Relaxed structures from a DFT study of the aqueous cleavage of the Si-O bond of Si(CH3)3-OSi(OH)3 (a cluster model of a silylated oxide or low-k film) by acid hydrolysis with H3O⁺; 3 further explicit waters

They can include metastable forms and fragments. Learned potentials proposed many of the starting structures.

The reactants' complex (3 C, 21 H, 8 O and 2 Si atoms, charge +1, singlet), relaxed in B3LYP-D4 in a continuum of water:
34
pbc="F F F"
C 2.738 -1.209 1.679
Si 1.731 -1.139 0.114
C 0.488 -2.523 0.043
C 2.801 -1.103 -1.406
O 0.867 0.319 0.105
Si 0.222 1.396 1.138
O -0.962 0.558 1.927
O 1.327 2.011 2.174
O -0.348 2.694 0.355
O -2.943 2.84 -0.525
O -2.684 -0.99 0.442
O -0.271 0.662 -2.45
O -2.683 0.475 -1.633
H 2.093 -1.17 2.573
H 3.456 -0.375 1.732
H 3.308 -2.152 1.719
H -0.173 -2.414 -0.832
H -0.137 -2.54 0.95
H 1.002 -3.496 -0.035
H 3.491 -0.244 -1.386
H 2.19 -1.035 -2.321
H 3.404 -2.025 -1.47
H -1.424 0.98 2.668
H 1.876 1.408 2.697
H -1.283 2.736 0.043
H -3.137 3.588 -1.114
H -2.864 1.393 -1.257
H -3.605 2.89 0.186
H -2.286 -1.863 0.293
H -2.059 -0.517 1.042
H 0.236 0.575 -1.612
H 0.031 -0.068 -3.013
H -2.682 -0.169 -0.82
H -1.721 0.508 -2.006

The products' complex (3 C, 21 H, 8 O and 2 Si atoms, charge +1, singlet), relaxed in B3LYP-D4 in a continuum of water:
34
pbc="F F F"
C 3.035 0.93 1.299
Si 1.279 0.559 1.792
C 1.157 -0.123 3.521
C 0.167 2.04 1.578
O -2.01 1 -1.013
Si -2.67 -0.492 -0.822
O -4.285 -0.451 -0.593
O -1.882 -1.14 0.473
O -2.483 -1.33 -2.19
O 0.251 1.496 -2.5
O 1.405 -0.644 -1.744
O -0.105 -2.529 -2.79
O 0.785 -0.65 0.709
H 3.463 1.704 1.957
H 3.667 0.031 1.376
H 3.085 1.3 0.262
H 0.119 -0.409 3.759
H 1.796 -1.013 3.644
H 1.478 0.633 4.258
H 0.214 2.424 0.546
H -0.881 1.782 1.805
H 0.47 2.853 2.26
H -4.653 0.056 0.146
H -2.187 -1.983 0.843
H -1.623 -1.764 -2.41
H 0.056 1.537 -3.449
H -0.621 1.384 -2.052
H 1.19 -0.658 -0.729
H 0.982 0.227 -2.108
H 0.888 -1.403 -2.159
H -0.007 -3.406 -2.384
H 0.029 -2.67 -3.742
H -1.933 1.589 -0.245
H -0.175 -0.881 0.702
